Relaxed structures: Fd-3m MgRh2O4(100) on Fd-3m ZnGa2O4(100)

1 cell of MgRh2O4(100) on 1 of ZnGa2O4(100), with [011] along [011]; the film is strained by −2.4% and −2.4% in the plane and +2.8% along its normal. The learned potential PET-MAD placed the film on the substrate, for up to three pairs of terminations. DFT then relaxed up to 6 Å on each side of the interface, with the rest of the substrate held and the rest of the film rigid, and the same atoms of each slab alone.

The interface (18 Ga, 11 Mg, 80 O, 22 Rh and 9 Zn atoms), relaxed in r2SCAN+rVV10:
140
Lattice="5.8848 0 0 0 5.8848 0 0 0 57.6" pbc="T T F"
O 1.332 3.342 7.085
O 4.409 5.254 7.473
Ga 5.814 4.226 7.556
Zn 2.412 2.984 8.552
Ga 4.343 5.882 9.274
O 5.83 1.241 9.402
O 2.846 1.336 9.491
O 0.041 4.487 9.489
O 2.821 4.586 9.628
Ga 1.335 0.024 9.718
Zn 5.871 2.815 10.555
O 4.246 0.009 11.434
O 1.597 0.03 11.596
Ga 2.969 1.47 11.586
Ga 2.954 4.426 11.586
O 1.618 2.926 11.671
O 4.271 2.94 11.67
Zn 5.804 0 12.631
O 2.942 1.605 13.565
O 2.942 4.279 13.565
Ga 1.471 2.942 13.66
Ga 4.414 2.942 13.66
O 0 1.605 13.755
O 0 4.279 13.755
Zn 2.942 0 14.701
O 1.337 2.942 15.646
O 4.548 2.942 15.646
Ga 0 1.471 15.741
Ga 0 4.414 15.741
O 1.337 0 15.836
O 4.548 0 15.836
Zn 2.942 2.942 16.781
O 0 1.337 17.727
O 0 4.548 17.727
Ga 1.471 0 17.822
Ga 4.414 0 17.822
O 2.942 1.337 17.917
O 2.942 4.548 17.917
Zn 0 2.942 18.862
O 1.605 0 19.807
O 4.279 0 19.807
Ga 2.942 1.471 19.902
Ga 2.942 4.414 19.902
O 1.605 2.942 19.997
O 4.279 2.942 19.997
Zn 5.884 0 20.941
O 2.942 1.607 21.88
O 2.942 4.277 21.88
Ga 1.471 2.942 21.972
Ga 4.412 2.942 21.979
O 0 1.61 22.068
O 0 4.275 22.069
Zn 2.934 0 23.013
O 1.341 2.942 23.949
Ga 0.008 1.473 24.049
O 4.543 2.942 23.961
Ga 0.008 4.412 24.049
O 4.567 0 24.107
O 1.342 0 24.151
Zn 2.939 2.942 25.091
O 0.019 1.374 26.024
O 0.019 4.511 26.024
Ga 1.433 0 26.149
Rh 4.395 0 26.142
O 2.875 1.355 26.259
O 2.875 4.53 26.259
Mg 5.817 2.942 27.216
O 1.462 0 28.138
O 4.271 0 28.179
Rh 2.869 1.469 28.308
Rh 2.869 4.415 28.307
O 1.472 2.942 28.455
O 4.274 2.942 28.456
Mg 5.831 0 29.405
O 2.876 1.539 30.355
O 2.876 4.345 30.354
Rh 1.405 2.942 30.503
Rh 4.347 2.942 30.503
O 5.819 1.538 30.646
O 5.819 4.346 30.644
Mg 2.877 0 31.594
O 1.337 2.946 32.556
O 4.416 2.941 32.555
Rh 5.818 1.472 32.694
Rh 5.819 4.413 32.691
O 1.336 0.004 32.83
O 4.415 5.88 32.83
Mg 2.877 2.944 33.788
O 5.811 1.402 34.748
O 5.819 4.481 34.746
Rh 1.402 0.001 34.884
Rh 4.345 0 34.884
O 2.87 1.403 35.02
O 2.877 4.483 35.022
Mg 5.817 2.942 35.98
O 4.279 0.004 36.938
O 1.474 5.883 36.937
Rh 2.877 1.471 37.073
Rh 2.876 4.414 37.076
O 1.473 2.938 37.212
O 4.279 2.946 37.212
Mg 5.82 0.001 38.17
O 2.877 1.539 39.128
O 2.869 4.344 39.13
Rh 1.402 2.942 39.266
Rh 4.344 2.943 39.266
O 5.819 1.54 39.404
O 5.812 4.346 39.402
Mg 2.875 0 40.362
O 1.337 2.946 41.32
O 4.416 2.941 41.319
Rh 5.818 1.472 41.458
Rh 5.819 4.413 41.455
O 1.336 0.004 41.594
O 4.415 5.88 41.594
Mg 2.877 2.944 42.552
O 5.811 1.402 43.512
O 5.819 4.481 43.511
Rh 1.402 0.001 43.648
Rh 4.345 0 43.648
O 2.87 1.403 43.784
O 2.877 4.483 43.786
Mg 5.803 2.94 44.75
O 4.265 0 45.694
O 1.464 5.882 45.687
Rh 2.869 1.466 45.83
Rh 2.869 4.412 45.854
O 1.491 2.946 45.955
O 4.258 2.949 45.952
Mg 5.811 5.756 46.901
O 2.84 1.473 47.863
Rh 1.333 2.866 48.023
O 2.829 4.272 47.954
O 5.804 1.478 48.068
Rh 4.333 2.877 48.057
O 5.785 4.233 48.058
Mg 2.811 5.86 49.107
O 4.571 2.498 49.936
Rh 0.231 1.477 50.048
O 1.632 0.419 50.532

The strained slab of Fd-3m MgRh2O4(100) alone (11 Mg, 44 O and 22 Rh atoms), relaxed in r2SCAN+rVV10:
77
Lattice="5.8848 0 0 0 5.8848 0 0 0 38.4" pbc="T T F"
O 5.37 1.628 6.892
Rh 4.3 0.19 7.265
O 3.217 4.56 7.439
Mg 5.869 2.817 8.286
O 4.376 5.877 9.245
Rh 2.945 4.404 9.309
Rh 2.973 1.403 9.354
O 1.554 2.923 9.444
O 1.611 5.846 9.358
O 4.364 2.935 9.511
Mg 0.052 5.867 10.479
O 2.877 1.559 11.381
O 2.879 4.329 11.413
Rh 1.415 2.938 11.526
Rh 4.357 2.94 11.543
O 5.825 1.532 11.685
O 5.823 4.327 11.69
Mg 2.879 5.877 12.624
O 1.339 2.945 13.592
O 4.418 2.939 13.591
Rh 5.82 1.471 13.73
Rh 5.821 4.412 13.727
O 1.338 0.003 13.866
O 4.417 5.879 13.866
Mg 2.879 2.943 14.824
O 5.813 1.401 15.784
O 5.821 4.48 15.782
Rh 1.403 0 15.92
Rh 4.346 5.884 15.92
O 2.872 1.402 16.056
O 2.878 4.482 16.058
Mg 5.819 2.941 17.016
O 4.281 0.003 17.974
O 1.475 5.882 17.973
Rh 2.878 1.47 18.109
Rh 2.878 4.413 18.112
O 1.475 2.937 18.248
O 4.28 2.945 18.248
Mg 5.822 0 19.206
O 2.878 1.538 20.165
O 2.871 4.343 20.166
Rh 1.404 2.941 20.302
Rh 4.346 2.942 20.302
O 5.821 1.539 20.44
O 5.814 4.345 20.438
Mg 2.877 5.884 21.398
O 1.339 2.945 22.356
O 4.418 2.939 22.355
Rh 5.82 1.471 22.494
Rh 5.821 4.412 22.491
O 1.338 0.003 22.63
O 4.417 5.879 22.63
Mg 2.879 2.943 23.588
O 5.813 1.401 24.548
O 5.821 4.48 24.547
Rh 1.403 0 24.684
Rh 4.346 5.884 24.684
O 2.872 1.402 24.82
O 2.878 4.482 24.822
Mg 5.805 2.939 25.786
O 1.465 5.88 26.724
O 4.267 5.883 26.73
Rh 2.871 1.465 26.866
Rh 2.87 4.411 26.89
O 1.493 2.945 26.991
O 4.259 2.947 26.989
Mg 5.813 5.755 27.937
O 2.841 1.472 28.899
O 2.831 4.271 28.99
O 5.805 1.477 29.104
Rh 1.335 2.865 29.059
Rh 4.335 2.876 29.093
O 5.787 4.232 29.094
Mg 2.812 5.859 30.143
O 4.573 2.497 30.972
Rh 0.232 1.476 31.084
O 1.633 0.418 31.568

The interface (18 Ga, 11 Mg, 80 O, 22 Rh and 9 Zn atoms), relaxed in r2SCAN+rVV10:
140
Lattice="5.8848 0 0 0 5.8848 0 0 0 57.6" pbc="T T F"
O 1.332 3.342 7.076
Ga 5.814 4.226 7.548
O 4.409 5.254 7.464
Zn 2.412 2.984 8.544
Ga 4.343 5.882 9.265
O 5.83 1.241 9.394
O 2.846 1.336 9.482
O 0.041 4.487 9.48
O 2.821 4.586 9.62
Ga 1.335 0.024 9.71
Zn 5.871 2.815 10.547
O 4.246 0.009 11.426
O 1.597 0.03 11.588
Ga 2.969 1.47 11.577
Ga 2.954 4.426 11.578
O 1.618 2.926 11.662
O 4.271 2.94 11.662
Zn 5.804 0 12.622
O 2.942 1.605 13.557
O 2.942 4.279 13.557
O 0 1.605 13.747
Ga 1.471 2.942 13.652
Ga 4.414 2.942 13.652
O 0 4.279 13.747
Zn 2.942 0 14.692
O 1.337 2.942 15.638
O 4.548 2.942 15.638
Ga 0 1.471 15.733
Ga 0 4.414 15.733
O 1.337 0 15.828
O 4.548 0 15.828
Zn 2.942 2.942 16.773
O 0 1.337 17.718
O 0 4.548 17.718
Ga 1.471 0 17.813
Ga 4.414 0 17.813
O 2.942 1.337 17.908
O 2.942 4.548 17.908
Zn 0 2.942 18.853
O 1.605 0 19.799
O 4.279 0 19.799
Ga 2.942 1.471 19.894
Ga 2.942 4.414 19.894
O 1.605 2.942 19.989
O 4.279 2.942 19.989
Zn 5.884 0 20.933
O 2.942 1.607 21.872
O 2.942 4.277 21.872
Ga 1.471 2.942 21.964
Ga 4.412 2.942 21.971
O 0 1.61 22.06
O 0 4.275 22.06
Zn 2.934 0 23.005
O 1.341 2.942 23.941
Ga 0.008 1.473 24.041
O 4.543 2.942 23.953
Ga 0.008 4.412 24.041
O 1.342 0 24.143
O 4.567 0 24.099
Zn 2.939 2.942 25.083
O 0.019 1.374 26.016
O 0.019 4.511 26.016
Ga 1.433 0 26.141
Rh 4.395 0 26.135
O 2.875 1.355 26.251
O 2.875 4.53 26.251
Mg 5.816 2.942 27.209
O 1.462 0 28.13
O 4.271 0 28.171
Rh 2.869 1.469 28.3
Rh 2.869 4.415 28.3
O 1.472 2.942 28.448
O 4.274 2.942 28.448
Mg 5.831 0 29.397
O 2.875 1.539 30.347
O 2.876 4.345 30.346
Rh 1.404 2.942 30.495
Rh 4.346 2.942 30.495
O 5.819 1.538 30.638
O 5.818 4.346 30.636
Mg 2.876 0 31.587
O 1.337 2.946 32.548
O 4.416 2.941 32.547
Rh 5.818 1.472 32.686
Rh 5.819 4.413 32.683
O 1.336 0.004 32.822
O 4.415 5.88 32.822
Mg 2.877 2.944 33.78
O 5.811 1.402 34.74
O 5.819 4.481 34.738
Rh 1.401 0.001 34.876
Rh 4.344 0 34.876
O 2.87 1.403 35.012
O 2.876 4.483 35.014
Mg 5.817 2.942 35.972
O 4.279 0.004 36.93
O 1.473 5.883 36.929
Rh 2.876 1.471 37.065
Rh 2.876 4.414 37.068
O 1.473 2.938 37.204
O 4.278 2.946 37.204
Mg 5.82 0.001 38.162
O 2.876 1.539 39.121
O 2.869 4.344 39.122
Rh 1.402 2.942 39.258
Rh 4.344 2.943 39.258
O 5.819 1.54 39.396
O 5.812 4.346 39.394
Mg 2.875 0 40.355
O 1.337 2.946 41.312
O 4.416 2.941 41.311
Rh 5.819 4.413 41.448
Rh 5.818 1.472 41.45
O 1.336 0.004 41.586
O 4.415 5.88 41.586
Mg 2.877 2.944 42.544
O 5.811 1.402 43.504
O 5.819 4.481 43.503
Rh 1.401 0.001 43.64
Rh 4.344 0 43.64
O 2.87 1.403 43.777
O 2.876 4.483 43.778
Mg 5.835 2.932 44.747
O 1.481 0.011 45.689
O 4.283 0.009 45.673
Rh 2.889 1.485 45.807
Rh 2.88 4.434 45.876
O 1.491 2.986 45.98
O 4.266 2.98 45.959
Mg 5.803 5.658 46.896
O 2.963 1.45 47.796
O 5.833 1.466 47.917
Rh 4.426 2.857 48.016
O 2.896 4.278 48.012
Rh 1.449 2.779 48.06
O 0.019 4.183 48.146
Mg 2.634 0.135 49.215
Rh 5.452 1.145 49.824
O 1.391 1.797 49.843
O 4.053 0.298 50.541

The strained slab of Fd-3m MgRh2O4(100) alone (11 Mg, 44 O and 22 Rh atoms), relaxed in r2SCAN+rVV10:
77
Lattice="5.8848 0 0 0 5.8848 0 0 0 38.4" pbc="T T F"
O 5.369 1.628 6.884
Rh 4.3 0.19 7.257
O 3.216 4.56 7.43
Mg 5.867 2.818 8.277
O 4.375 5.878 9.236
Rh 2.971 1.404 9.345
Rh 2.944 4.404 9.301
O 1.61 5.847 9.349
O 1.553 2.924 9.436
O 4.363 2.936 9.502
Mg 0.051 5.867 10.47
O 2.875 1.559 11.373
O 2.878 4.329 11.404
Rh 1.414 2.939 11.517
Rh 4.356 2.941 11.534
O 5.824 1.532 11.676
O 5.822 4.327 11.681
Mg 2.878 5.877 12.616
O 1.337 2.946 13.584
O 4.417 2.94 13.582
Rh 5.819 1.471 13.721
Rh 5.82 4.413 13.719
O 1.337 0.003 13.857
O 4.416 5.88 13.857
Mg 2.878 2.943 14.815
O 5.812 1.401 15.775
O 5.819 4.481 15.774
Rh 1.402 0.001 15.911
Rh 4.345 0 15.911
O 2.87 1.403 16.047
O 2.877 4.482 16.049
Mg 5.818 2.942 17.008
O 4.28 0.004 17.966
O 1.474 5.883 17.965
Rh 2.877 1.47 18.101
Rh 2.877 4.414 18.104
O 1.474 2.938 18.239
O 4.279 2.946 18.239
Mg 5.82 0.001 19.197
O 2.877 1.538 20.156
O 2.87 4.343 20.157
Rh 1.403 2.942 20.294
Rh 4.345 2.943 20.293
O 5.819 1.54 20.431
O 5.813 4.345 20.43
Mg 2.876 0 21.39
O 1.337 2.946 22.348
O 4.417 2.94 22.347
Rh 5.819 1.471 22.486
Rh 5.82 4.413 22.483
O 1.337 0.003 22.622
O 4.416 5.88 22.621
Mg 2.878 2.943 23.579
O 5.812 1.401 24.539
O 5.819 4.481 24.538
Rh 1.402 0.001 24.675
Rh 4.345 0 24.676
O 2.87 1.403 24.812
O 2.877 4.482 24.813
Mg 5.835 2.931 25.782
O 1.482 0.01 26.724
O 4.284 0.009 26.708
Rh 2.89 1.484 26.842
Rh 2.881 4.433 26.912
O 1.492 2.985 27.015
O 4.267 2.979 26.994
Mg 5.804 5.657 27.931
O 2.964 1.449 28.832
O 5.834 1.465 28.953
O 2.897 4.277 29.047
Rh 1.45 2.778 29.096
Rh 4.427 2.857 29.052
O 0.02 4.182 29.181
Mg 2.634 0.135 30.251
Rh 5.453 1.145 30.86
O 1.392 1.797 30.878
O 4.054 0.298 31.576

The interface (18 Ga, 11 Mg, 80 O, 22 Rh and 9 Zn atoms), relaxed in r2SCAN+rVV10:
140
Lattice="5.8848 0 0 0 5.8848 0 0 0 57.6" pbc="T T F"
O 1.43 2.676 7.16
O 4.224 3.878 7.179
Ga 5.842 3.439 7.523
Zn 2.922 2.997 8.216
O 5.827 1.24 9.318
O 0.058 4.543 9.269
O 2.95 1.308 9.442
Ga 1.42 0.058 9.52
O 2.896 4.616 9.524
Ga 4.431 5.833 9.466
Zn 0.006 2.873 10.447
O 4.273 5.873 11.425
O 1.605 0.027 11.454
Ga 2.963 1.48 11.478
Ga 2.927 4.418 11.497
O 1.61 2.937 11.576
O 4.279 2.945 11.572
Zn 5.872 0.001 12.561
O 2.942 1.605 13.473
O 2.942 4.279 13.473
Ga 1.471 2.942 13.568
Ga 4.414 2.942 13.568
O 0 1.605 13.663
O 0 4.279 13.663
Zn 2.942 0 14.609
Ga 0 1.471 15.649
O 1.337 2.942 15.554
O 4.548 2.942 15.554
Ga 0 4.414 15.649
O 1.337 0 15.744
O 4.548 0 15.744
Zn 2.942 2.942 16.689
O 0 1.337 17.634
O 0 4.548 17.634
Ga 1.471 0 17.73
Ga 4.414 0 17.73
O 2.942 1.337 17.824
O 2.942 4.548 17.824
Zn 0 2.942 18.77
O 1.605 0 19.715
O 4.279 0 19.715
Ga 2.942 1.471 19.81
Ga 2.942 4.414 19.81
O 1.605 2.942 19.905
O 4.279 2.942 19.905
Zn 5.884 0 20.85
O 2.942 1.608 21.788
O 2.942 4.277 21.788
Ga 1.471 2.942 21.881
Ga 4.413 2.942 21.888
O 0 1.609 21.977
O 0.001 4.275 21.977
Zn 2.935 0 22.921
O 1.342 2.942 23.858
O 4.543 2.942 23.87
O 4.568 0 24.015
Ga 0.009 1.473 23.958
Ga 0.009 4.412 23.958
O 1.343 0 24.058
Zn 2.94 2.942 25
O 0.019 1.374 25.933
O 0.019 4.51 25.933
Ga 1.434 0 26.057
Rh 4.395 0 26.05
O 2.876 1.355 26.167
O 2.875 4.53 26.167
Mg 5.816 2.942 27.126
O 1.461 0 28.045
O 4.271 0 28.087
Rh 2.869 1.469 28.216
Rh 2.869 4.416 28.216
O 1.472 2.942 28.364
O 4.274 2.942 28.364
Mg 5.831 0.001 29.313
O 2.876 1.539 30.263
O 2.876 4.346 30.262
Rh 1.405 2.942 30.412
Rh 4.347 2.942 30.412
O 5.819 1.538 30.554
O 5.819 4.347 30.552
Mg 2.877 0 31.503
O 1.337 2.946 32.465
O 4.416 2.941 32.464
Rh 5.818 1.472 32.603
Rh 5.819 4.413 32.6
O 1.336 0.004 32.739
O 4.415 5.88 32.738
Mg 2.877 2.944 33.696
O 5.812 1.402 34.656
O 5.819 4.481 34.655
Rh 1.402 0.001 34.792
Rh 4.345 0 34.792
O 2.87 1.403 34.929
O 2.877 4.483 34.93
Mg 5.817 2.942 35.889
O 4.279 0.004 36.847
O 1.474 5.883 36.846
Rh 2.877 1.471 36.982
Rh 2.876 4.414 36.985
O 1.473 2.938 37.12
O 4.279 2.946 37.121
Mg 5.82 0.002 38.078
O 2.877 1.539 39.037
O 2.869 4.344 39.038
Rh 1.402 2.942 39.175
Rh 4.344 2.943 39.175
O 5.819 1.54 39.312
O 5.812 4.346 39.311
Mg 2.875 0 40.271
O 1.337 2.946 41.229
O 4.416 2.941 41.228
Rh 5.818 1.472 41.367
Rh 5.819 4.413 41.364
O 1.336 0.004 41.503
O 4.415 5.88 41.502
Mg 2.877 2.944 42.46
O 5.812 1.402 43.42
O 5.819 4.481 43.419
Rh 1.402 0.001 43.557
Rh 4.345 0 43.557
O 2.87 1.403 43.693
O 2.877 4.483 43.695
Mg 5.835 2.932 44.664
O 1.481 0.011 45.606
O 4.284 0.009 45.59
Rh 2.889 1.485 45.723
Rh 2.88 4.434 45.793
O 1.491 2.986 45.896
O 4.267 2.98 45.876
Mg 5.803 5.658 46.813
O 2.963 1.45 47.713
O 5.833 1.466 47.834
Rh 4.426 2.857 47.933
O 2.896 4.278 47.928
Rh 1.45 2.779 47.977
O 0.019 4.183 48.062
Mg 2.634 0.135 49.132
Rh 5.452 1.145 49.741
O 1.391 1.797 49.759
O 4.053 0.298 50.457
